Relaxed structures: amorphous Ga27Ge16Te41Se16

A learned potential made each cell by melting and quenching, and DFT then relaxed it at 0 K.

A cell of the glass, with its volume free (Ga26Ge16Se16Te40), relaxed in r2SCAN+rVV10:
98
Lattice="14.446 0 0 0 14.446 0 0 0 14.446" pbc="T T T"
Ge 5.578 1.136 0.21
Ga 3.099 1.41 0.276
Te 7.418 9.332 0.25
Te 9.572 3.186 0.709
Se 12.638 0.58 0.778
Ga 13.351 5.262 0.948
Ge 3.779 12.043 1.018
Se 5.54 5.534 1.474
Te 13.315 7.87 1.463
Ge 10.049 0.569 1.606
Se 9.549 6.569 1.901
Te 1.651 2.824 1.996
Ga 6.304 7.799 2.072
Ge 3.13 6.284 2.178
Te 7.238 1.266 2.262
Ga 13.659 1.839 2.535
Ga 10.155 4.481 2.896
Ga 11.098 8.031 2.899
Se 10.24 10.274 2.942
Te 0.616 10.923 2.851
Te 3.755 13.937 3.027
Te 3.954 8.779 3.079
Te 6.598 11.479 3.211
Te 12.85 4.246 3.302
Ge 11.953 12.296 3.612
Ga 1.352 13.232 3.877
Ga 7.583 13.741 4.052
Ge 2.709 3.537 4.362
Te 5.335 3.645 4.39
Ga 8.346 9.955 4.416
Te 7.393 7.457 4.514
Te 13.747 0.288 4.562
Te 10.071 14.022 4.648
Ge 1.547 5.749 4.812
Te 9.138 3.661 5.124
Ge 4.527 12.135 5.212
Te 11.708 7.359 5.487
Ga 4.959 8.123 5.507
Ge 0.555 10.609 5.469
Te 2.457 1.523 6.051
Te 12.641 11.657 6.227
Se 1.886 12.563 6.163
Ga 5.056 2.079 6.432
Te 6.236 14.112 6.415
Ga 9.952 5.614 6.587
Te 3.573 6.082 6.639
Se 0.03 4.967 6.716
Te 8.979 10.813 6.864
Ga 11.271 9.511 6.953
Ge 1.802 9.461 7.311
Te 5.018 9.885 7.472
Ga 0.952 2.964 7.649
Se 9.782 0.953 7.821
Ge 1.332 7.076 7.864
Te 7.969 6.615 8.218
Ga 7.439 9.223 8.28
Te 11.435 4.805 8.731
Ga 7.648 0.837 8.791
Te 13.618 1.378 8.842
Te 5.933 2.861 8.777
Te 0.5 10.902 9.036
Ga 11.118 2.225 9.278
Te 11.82 8.565 9.427
Se 2.332 3.468 9.553
Se 3.498 13.934 9.898
Ga 9.972 6.644 9.952
Te 2.074 7.045 10.37
Te 11.611 12.634 10.529
Ge 4.081 1.745 10.636
Ga 0.243 2.981 10.709
Se 7.41 13.956 10.697
Te 7.878 10.104 10.791
Ga 1.435 9.521 11.011
Ga 10.516 10.292 10.954
Te 3.965 10.412 11.442
Te 13.734 5.295 11.632
Ga 9.628 14.062 11.556
Se 10.567 1.894 11.66
Te 5.469 6.869 11.86
Ga 3.709 12.977 12.069
Se 9.633 6.472 12.271
Ga 7.808 7.958 12.461
Se 0.246 1.533 12.561
Te 6.654 2.728 12.879
Se 0.208 10.303 12.938
Te 2.976 3.692 13.083
Ge 13.033 8.447 13.069
Ga 12.515 2.019 13.27
Se 10.985 9.921 13.324
Ge 12.157 12.207 13.301
Ga 5.313 4.875 13.584
Ge 4.567 8.811 13.642
Se 11.724 4.286 13.755
Ge 0.865 5.144 13.817
Te 5.798 13.107 13.787
Te 9.543 13.135 13.997
Te 1.94 13.512 14.03
Te 2.133 7.411 14.336

A cell of the glass, with its volume free (Ga28Ge16Se16Te42), relaxed in r2SCAN+rVV10:
102
Lattice="14.6903 0 0 0 14.6903 0 0 0 14.6903" pbc="T T T"
Ge 0.473 3.119 0.08
Se 2.557 13.246 0.149
Se 12.562 3.32 0.328
Te 7.088 7.281 0.343
Se 13.024 12.326 0.361
Ga 9.069 5.641 0.524
Te 7.292 13.688 0.548
Ga 9.414 0.444 0.676
Te 8.383 3.02 0.652
Ga 0.331 13.807 0.656
Ge 13.539 9.781 0.846
Te 2.122 6.9 0.871
Ge 12.39 5.658 0.964
Te 10.87 9.203 1.194
Te 4.88 10.27 1.521
Ge 3.551 1.712 1.774
Ga 5.739 0.59 1.92
Ga 14.524 6.4 2.067
Ga 3.166 12.287 2.248
Ga 12.467 13.309 2.507
Ga 2.844 8.859 2.557
Se 10.763 0.341 2.725
Te 10.49 5.422 2.835
Ga 2.741 5.354 3.103
Te 1.243 10.772 3.085
Te 4.679 3.752 3.183
Se 0.471 4.334 3.292
Te 8.618 11.721 3.261
Te 14.593 14.688 3.29
Ga 11.219 7.898 3.386
Ga 6.451 10.109 3.606
Se 7.362 1.417 3.716
Te 3.928 14.218 3.771
Te 7.14 7.561 4.05
Ga 8.858 14.245 4.097
Te 13.797 7.801 4.17
Te 12.456 11.396 4.291
Se 2.86 7.398 4.553
Ga 14.265 5.433 5.334
Ga 10.086 11.018 5.359
Ga 14.154 13.023 5.434
Ga 4.998 7.751 5.63
Te 10.516 8.476 5.861
Te 5.366 10.378 5.946
Ga 6.975 1.014 6.064
Te 12.569 3.56 6.171
Te 1.84 1.621 6.294
Se 9.32 0.238 6.43
Ga 7.82 9.024 6.445
Te 1.573 11.89 6.601
Se 5.741 13.86 6.987
Te 9.008 5.467 7.083
Se 6.16 2.941 7.221
Te 1.338 5.459 7.182
Te 13.098 14.412 7.443
Ga 0.2 3.173 7.579
Ga 1.084 14.322 7.729
Te 9.134 11.168 7.79
Ga 7.922 13.468 7.916
Te 5.057 6.576 7.965
Ge 7.483 7.396 8.25
Ga 11.249 4.548 8.286
Ge 4.525 1.365 8.487
Ga 8.037 3.559 8.61
Te 12.717 10.295 8.802
Ge 0.609 10.795 8.88
Te 1.527 8.38 8.993
Te 10.223 2.399 9.435
Te 4.884 10.987 9.433
Ge 11.881 12.843 9.409
Se 3.332 3.574 9.575
Te 12.591 6.221 9.743
Se 14.258 2.332 9.873
Te 2.308 14.333 9.993
Te 8.243 13.992 10.413
Ge 6.032 0.702 10.56
Se 7.132 4.616 10.628
Te 8.568 7.944 10.604
Ge 3.312 9.289 10.599
Ge 8.14 10.853 10.832
Ga 0.998 12.254 10.847
Ge 13.421 4.234 11.164
Ga 4.694 4.669 11.178
Ge 1.823 2.245 11.306
Se 13.442 12.876 11.478
Ga 12.492 10.54 11.564
Ge 6.987 2.548 11.919
Ga 4.798 11.909 11.899
Te 4.273 7.241 12.036
Ga 6.734 8.17 12.561
Te 2.42 10.813 12.627
Te 10.169 10.959 12.592
Te 4.68 14.418 12.575
Te 0.731 4.893 12.659
Ge 11.501 3.852 12.818
Ge 9.354 2.465 12.89
Te 13.874 8.871 12.953
Se 6.659 10.624 12.95
Se 10.479 0.384 13.251
Te 14.523 0.894 13.473
Te 5.096 3.54 13.49
Te 11.017 6.433 13.501

A cell of the glass, with its volume free (Ga26Ge16Se16Te40), relaxed in r2SCAN+rVV10:
98
Lattice="14.325 0 0 0 14.325 0 0 0 14.325" pbc="T T T"
Ga 4.358 0.646 0.081
Ge 11.802 5.786 0.334
Te 1.733 1.307 0.374
Te 6.591 8.929 0.376
Te 13.182 3.4 0.496
Te 9.497 4.087 0.473
Te 14.124 7.763 0.815
Te 5.118 5.026 1.395
Ge 1.019 10.301 1.408
Ge 2.367 5.945 1.491
Ga 11.976 9.041 1.522
Te 6.566 0.859 1.591
Ge 14.224 13.945 1.83
Se 10.121 7.736 2.296
Ga 5.648 7.457 2.445
Te 10.456 0.771 2.468
Te 9.139 11.607 2.724
Te 3.295 8.564 2.822
Te 13.076 11.03 2.906
Ga 6.055 3.094 2.988
Ga 9.957 3.269 3.001
Te 2.119 12.847 2.993
Ga 13.589 3.452 3.122
Te 5.348 11.489 3.509
Ge 2.563 1.717 3.596
Te 1.606 4.374 3.714
Ga 9.278 9.325 3.934
Se 7.978 4.159 3.984
Ga 5.989 13.998 3.995
Te 13.229 0.982 4.081
Te 11.686 4.902 4.232
Ge 10.111 13.294 4.58
Te 7.105 7.896 4.679
Te 4.891 1.909 5.076
Te 0.249 7.575 5.333
Ga 2.904 7.733 5.261
Ga 13.403 9.938 5.329
Se 7.886 14.089 5.519
Ga 1.811 13.07 5.602
Te 4.213 5.54 5.731
Ga 5.786 10.055 5.696
Te 1.126 1.291 5.908
Ge 7.992 2.252 6.085
Te 10.915 9.624 6.178
Se 3.962 12.686 6.531
Se 14.137 11.99 6.551
Te 10.723 1.689 6.943
Ga 11.794 4.086 6.854
Se 3.801 9.192 7.03
Te 7.446 11.143 7.351
Te 14.173 4.359 7.843
Ga 4.638 6.996 7.777
Te 10.008 5.771 7.924
Ge 13.773 6.947 7.878
Ge 11.451 8.069 8.416
Se 6.889 7.275 8.707
Ga 3.644 13.308 8.786
Te 3.051 1.545 8.914
Te 7.212 2.809 8.904
Ga 0.163 12.293 8.987
Ga 9.516 1.643 9.322
Te 13.828 0.469 9.423
Se 0.96 8.067 9.386
Ga 7.093 9.622 9.367
Se 9.678 13.557 9.733
Te 3.943 5.371 9.812
Se 2.285 11.648 9.943
Se 5.884 13.475 9.915
Se 12.669 11.125 10.117
Ga 5.368 1.505 10.254
Te 9.457 9.552 10.39
Ga 10.056 5.132 10.535
Ga 11.985 13.454 10.63
Se 11.066 2.905 10.78
Se 5.182 10.073 10.813
Ge 6.009 6.602 10.882
Ga 1.865 6.566 11.04
Ge 1.785 1.406 11.469
Te 0.465 4.456 11.662
Te 11.817 6.57 11.926
Ga 5.921 12.122 11.941
Te 7.792 5.105 11.982
Ga 2.07 13.209 11.971
Ge 13.57 9.746 12.186
Ga 9.083 13.615 12.154
Se 8.016 1.376 12.52
Te 4.397 2.451 12.483
Ga 5.197 8.294 12.502
Ge 9.835 8.263 12.64
Ge 10.228 2.078 13.049
Te 2.729 7.929 13.105
Se 7.934 11.831 13.131
Te 11.598 14.004 13.198
Te 0.156 11.928 13.542
Te 11.218 10.273 13.629
Te 4.04 12.422 13.725
Ge 1.383 4.06 14.166
Ge 8.455 6.929 14.321

A cell of the glass, with its volume free (Ga28Ge16Se16Te42), relaxed in r2SCAN+rVV10:
102
Lattice="14.6995 0 0 0 14.6995 0 0 0 14.6995" pbc="T T T"
Te 11.295 7.079 0.007
Te 4.502 10.498 0.057
Ga 2.776 6.163 0.434
Ga 4.358 2.459 0.54
Ga 13.302 12.461 0.711
Se 0.892 11.579 0.831
Te 6.627 1.19 0.926
Ge 0.435 1.463 1.146
Ga 0.366 9.144 1.119
Te 10.912 11.394 1.137
Te 12.025 3.659 1.386
Ga 11.234 1.165 1.846
Ga 14.595 3.747 1.779
Se 4.137 4.549 1.806
Te 8.512 4.741 1.845
Ga 11.183 8.854 1.914
Te 2.846 0.78 2
Se 2.185 7.859 1.985
Se 5.895 8.159 2.296
Te 7.298 12.158 2.341
Te 13.482 14.497 2.421
Ge 7.192 2.741 3.181
Te 13.457 9.264 3.206
Ga 7.386 6.599 3.319
Ga 7.379 9.717 3.285
Ga 2.898 3.171 3.519
Te 9.494 1.257 3.775
Te 3.089 11.03 3.814
Te 9.513 8.318 3.868
Se 0.67 3.876 3.975
Ge 14.542 6.731 3.979
Ga 5.434 12.202 4.33
Ga 8.201 13.693 4.406
Te 10.622 4.873 4.661
Te 5.853 14.604 5.143
Se 1.827 0.182 5.412
Se 4.197 3.199 5.472
Ge 4.229 5.723 5.545
Ga 2.016 12.548 5.66
Te 6.911 5.982 5.773
Ga 12.736 6.151 5.764
Te 6.46 10.203 5.822
Te 12.691 1.232 6.075
Ge 3.544 9.452 6.109
Te 14.188 11.831 6.132
Te 1.197 7.69 6.154
Te 9.982 12.714 6.184
Ge 10.961 3.133 6.505
Te 11.801 8.599 6.744
Te 8.6 2.22 7.247
Se 0.901 3.241 7.319
Ge 14.226 9.36 7.309
Ga 8.084 11.444 7.549
Ga 1.84 0.968 7.639
Te 3.244 11.757 7.859
Ga 9.248 14.502 8.129
Te 12.098 4.88 8.186
Te 4.141 5.957 8.362
Ga 12.809 0.791 8.608
Ge 6.215 4.151 8.609
Ge 0.658 11.9 8.569
Ga 2.637 3.893 8.934
Te 8.629 9.188 8.89
Te 7.055 13.334 8.944
Te 3.994 1.593 9.07
Ge 13.86 3.13 9.104
Ga 11.207 9.231 9.276
Te 0.332 14.406 9.483
Se 12.353 11.265 9.685
Te 8.347 5.547 9.75
Se 10.929 0.183 9.879
Ge 14.437 9.923 9.852
Ge 9.882 3.012 9.988
Te 0.707 4.658 10.691
Te 5.218 9.927 10.71
Se 11.865 7.561 10.893
Te 7.756 1.682 11.221
Ge 6.441 4.059 11.157
Ga 7.777 10.043 11.275
Ge 3.064 0.396 11.586
Se 2.011 11.935 11.566
Te 11.725 4.12 11.9
Te 8.978 12.201 11.975
Ge 9.134 6.328 12.445
Ga 4.238 11.698 12.502
Te 5.284 14.046 12.517
Te 3.694 2.865 12.762
Te 3.826 6.58 12.81
Te 13.041 12.808 12.805
Ge 12.025 8.835 12.915
Ga 1.141 3.443 12.995
Ga 5.317 8.674 13.119
Ga 10.99 11.118 13.119
Ga 0.454 11.196 13.135
Se 7.823 8.469 13.156
Se 14.585 1.359 13.426
Se 14.502 8.824 13.387
Ga 8.203 2.28 13.737
Ga 12.266 2.475 13.704
Te 7.207 4.773 13.774
Te 10.392 0.619 14.11
Se 0.546 5.167 14.602

A cell of the glass, with its volume free (Ga26Ge16Se16Te40), relaxed in r2SCAN+rVV10:
98
Lattice="14.415 0 0 0 14.415 0 0 0 14.415" pbc="T T T"
Ga 12.799 0.547 0.144
Te 10.978 6.296 0.545
Te 6.984 6.363 0.645
Ga 13.227 7.595 0.573
Te 13.521 3.019 0.847
Ge 1.742 10.465 1.399
Ge 7.377 3.861 1.458
Se 7.363 10.213 1.476
Ge 3.342 8.44 1.692
Te 3.784 12.253 1.916
Ge 13.14 11.287 2.014
Te 11.434 13.904 2.111
Ga 5.516 2.25 2.209
Te 7 0.099 2.321
Te 2.78 2.126 2.424
Te 2.154 6.171 2.481
Ga 6.991 8.01 2.585
Ge 14.136 7.437 2.838
Ge 8.958 11.693 2.896
Te 9.541 3.362 3.03
Te 10.967 9.766 3.112
Ga 5.621 10.837 3.138
Ga 2.65 14.178 3.509
Se 4.79 8.601 3.704
Se 0.585 13.123 3.947
Se 0.244 9.519 3.954
Se 12.681 5.816 4.068
Ga 10.088 5.608 4.336
Ga 12.963 14.343 4.251
Te 5.735 3.746 4.556
Te 8.444 7.549 4.624
Se 12.539 2.194 4.766
Ga 6.648 14.034 4.87
Te 7.213 11.444 5.121
Ga 12.546 10.134 5.189
Ga 8.136 2.988 5.353
Se 2.006 3.349 5.686
Te 4.124 14.223 5.714
Te 11.866 12.547 6.089
Ga 4.126 2.427 6.226
Ga 13.477 6.41 6.261
Se 1.426 7.046 6.376
Te 8.347 0.692 6.45
Te 9.7 4.652 6.867
Ga 13.258 2.222 7.008
Te 5.61 6.084 7.133
Te 1.69 11.186 7.069
Te 12.421 8.593 7.34
Se 0.538 0.616 7.523
Ga 1.444 4.77 7.46
Se 13.433 4.562 7.848
Ga 0.708 8.911 7.909
Te 8.495 8.942 7.888
Ga 8.014 6.303 8.183
Ga 13.121 13.707 8.219
Se 5.171 2.329 8.374
Te 11.296 1.215 8.657
Te 5.615 11.983 8.772
Ge 4.717 4.525 9.056
Te 4.32 8.041 9.178
Ge 2.988 11.589 9.291
Ga 6.392 9.531 9.438
Te 2.32 4.931 9.817
Te 9.267 12.337 9.947
Te 2.914 14.123 10.138
Ga 9.51 9.584 10.234
Se 0.654 8.627 10.279
Te 13.501 12.256 10.478
Te 8.266 5.708 10.721
Ge 2.771 9.538 10.746
Te 7.434 1.052 10.798
Ga 12.272 2.158 10.912
Ga 5.438 13.662 10.895
Te 11.609 4.618 11.133
Te 0.394 2.227 11.231
Ge 5.795 5.162 11.173
Te 11.601 8.615 11.21
Ga 0.654 14.114 11.622
Ga 11.213 12.91 11.708
Te 7.397 9.131 11.87
Ga 7.964 11.633 12.215
Ge 6.489 3.061 12.26
Se 11.223 0.748 12.644
Te 3.774 6.441 12.668
Se 5.928 12.619 13.009
Te 3.08 10.383 13.196
Se 0.158 6.371 13.332
Ga 12.591 4.801 13.495
Ge 7.369 0.344 13.634
Te 8.689 3.271 13.678
Ge 10.627 9.071 13.708
Te 4.908 1.71 13.784
Te 9.975 11.915 13.826
Ge 4.933 8.369 14.134
Ge 1.533 2.193 14.17
Se 13.041 9.866 14.214
Te 0.682 13.674 14.191
Ge 1.981 5.022 14.365

A cell of the glass, with its volume free (Ga28Ge16Se16Te42), relaxed in r2SCAN+rVV10:
102
Lattice="14.6653 0 0 0 14.6653 0 0 0 14.6653" pbc="T T T"
Se 11.752 2.368 0.155
Ge 11.938 11.608 0.483
Se 4.05 13.609 0.561
Te 7.327 9.03 0.669
Te 3.701 3.063 0.848
Ga 6.557 13.198 0.834
Te 10.207 13.432 1.227
Se 7.288 0.772 1.263
Te 7.562 4.632 1.298
Se 11.208 9.469 1.287
Ga 0.448 10.162 1.351
Te 14.156 12.577 1.39
Ga 14.604 4.331 1.526
Te 12.638 6.111 1.461
Ga 4.955 0.906 1.743
Te 3.041 9.676 1.774
Ge 7.034 6.924 2.446
Ga 3.815 12.135 2.452
Ge 12.221 1.103 2.654
Te 0.289 1.99 2.674
Te 1.636 5.692 3.051
Te 6.403 11.854 3.172
Te 10.348 3.036 3.524
Ga 11.092 5.523 3.497
Ga 14.056 6.977 3.558
Ge 4.838 7.008 3.792
Te 14.139 9.527 3.814
Te 9.228 7.319 4.004
Se 4.601 1.066 4.082
Te 2.072 12.706 4.225
Ga 2.04 10.131 4.261
Te 10.361 11.331 4.425
Ge 0.843 3.725 4.71
Ga 5.897 13.879 4.8
Te 5.606 4.695 4.861
Se 12.535 6.285 5.358
Te 8.165 0.439 5.622
Te 12.424 0.392 5.577
Te 5.839 8.832 5.731
Ga 13.374 4.035 5.893
Ge 10.304 13.45 5.888
Ge 11.221 2.745 6.094
Ge 3.22 8.99 6.111
Te 1.998 0.881 6.357
Se 2.45 6.773 6.395
Ge 9.123 6.044 6.56
Ga 6.618 6.362 6.643
Ge 11.518 10.171 6.648
Ge 2.529 3.542 6.654
Te 14.105 12.051 6.822
Se 5.164 12.89 6.904
Ge 3.975 0.009 7.849
Se 13.876 8.254 7.915
Te 9.593 8.34 8.027
Te 9.933 11.952 8.032
Te 0.246 4.267 8.137
Ga 0.489 14.077 8.059
Ga 7.682 0.57 8.252
Ga 1.034 6.781 8.347
Te 5.58 2.195 8.358
Te 2.968 10.298 8.375
Ga 0.306 10.278 8.491
Te 10.164 1.347 8.788
Te 5.081 5.857 8.76
Se 13.855 0.953 9.305
Se 9.035 4.989 9.847
Te 2.546 13.596 9.848
Ge 11.619 8.293 9.879
Se 7.541 13.465 9.963
Ga 10.037 13.673 10.04
Ge 4.35 8.458 10.121
Ga 1.121 1.05 10.663
Ga 6.818 5.867 10.67
Te 2 7.102 10.827
Ga 9.817 2.864 10.913
Te 2.513 3.332 10.9
Ga 4.947 2.37 10.98
Te 12.305 3.837 10.99
Te 14.658 11.289 10.988
Ge 10.797 6.193 11.228
Se 7.001 8.079 11.519
Te 10.232 9.841 11.815
Te 11.884 13.718 11.899
Se 6.324 3.997 12.16
Ga 1.481 9.377 12.166
Ga 7.053 14.382 12.188
Se 4.8 0.428 12.266
Te 3.9 10.397 12.507
Ge 12.458 10.977 12.752
Te 8.638 1.749 13.008
Te 0.439 0.716 13.211
Ga 13.426 2.834 13.214
Ga 5.517 8.421 13.405
Te 7.45 12.106 13.355
Ga 2.096 2.777 13.475
Te 9.826 6.028 13.624
Se 0.412 4.562 13.815
Ga 10.69 0.346 13.873
Te 14.283 8.752 13.95
Ga 9.737 8.597 14.165
Te 3.885 6.647 14.307
Ga 5.501 4.697 14.404
